Relaxed surfaces of V4HC2 (P-3m1)

Miller indices refer to the conventional cell with roughly a = 2.9 Å, c = 18.4 Å. A slab's termination, or an adsorbate's site, needn't be the most stable one. Unless it was free, the lattice is the bulk crystal's, which may come from another functional.

A (10-14) slab (20 C, 10 H and 40 V atoms), relaxed in r2SCAN:
70
Lattice="2.9014 0 0 0 20.8861 0 0 0 24.6162" pbc="T T F"
H 1.451 7.235 7.064
C 1.451 4.77 7.655
V 0 6.149 7.727
C 1.451 15.332 7.838
C 0 20.484 7.811
C 0 10.212 7.888
V 1.451 0.951 7.95
V 1.451 11.55 7.977
V 0 16.685 7.961
V 0 3.459 8.054
V 1.451 8.834 8.161
V 0 13.979 8.171
V 1.451 19.142 8.154
H 0 7.766 8.471
H 0 6.004 9.457
V 1.451 4.942 9.826
C 0 3.508 10.016
V 0 10.326 10.02
V 1.451 15.489 9.988
V 0 20.636 9.969
C 0 14.083 10.142
C 1.451 19.236 10.128
V 1.451 2.127 10.215
C 1.451 8.965 10.171
V 1.451 12.674 10.296
V 0 17.83 10.29
V 0 7.565 10.355
H 1.451 6.498 10.726
H 1.451 4.762 11.644
V 0 3.677 12.044
V 0 14.264 12.139
V 1.451 19.416 12.129
C 1.451 2.268 12.224
V 1.451 9.093 12.188
C 1.451 12.869 12.315
C 0 18.021 12.302
V 0 0.911 12.429
C 0 7.736 12.392
V 0 11.475 12.487
V 1.451 16.626 12.477
V 1.451 6.327 12.572
H 0 5.242 12.972
H 0 3.506 13.89
V 1.451 2.439 14.261
V 1.451 13.06 14.326
V 0 18.216 14.32
C 0 1.04 14.446
V 0 7.877 14.401
C 0 11.654 14.489
C 1.451 16.807 14.474
C 1.451 6.496 14.6
V 1.451 10.254 14.648
V 0 15.402 14.628
V 1.451 20.564 14.596
V 0 5.062 14.79
H 1.451 4 15.16
H 1.451 2.238 16.145
V 1.451 16.911 16.445
V 0 1.17 16.455
V 0 11.748 16.462
V 1.451 6.545 16.562
V 0 19.34 16.639
V 0 9.053 16.666
V 1.451 14.205 16.656
C 1.451 20.678 16.728
C 1.451 10.406 16.806
C 0 15.558 16.778
V 1.451 3.855 16.889
C 0 5.234 16.961
H 0 2.769 17.552
